Relaxed surfaces of ErCa2Cu3 (P3m1)

Miller indices refer to the conventional cell with roughly a = 4.2 Å, c = 9.2 Å. A slab's termination, or an adsorbate's site, needn't be the most stable one. Unless it was free, the lattice is the bulk crystal's, which may come from another functional.

A (0001) slab (4 Ca, 6 Cu and 2 Er atoms), relaxed in r2SCAN with the first 5 atoms held:
12
Lattice="4.1542 0 0 -2.0771 3.5976 0 0 0 32.1844" pbc="T T F"
Cu 0 2.398 12.621
Ca 2.077 1.199 14.357
Ca 0 0 17.828
Cu 2.077 1.199 19.708
Cu 0 2.398 19.808
Ca 0 0 7.69
Cu 2.077 1.199 9.468
Cu 0 2.398 9.572
Er 0 0 11.208
Er 0 0 21.426
Cu 0 2.398 22.84
Ca 2.077 1.199 24.451
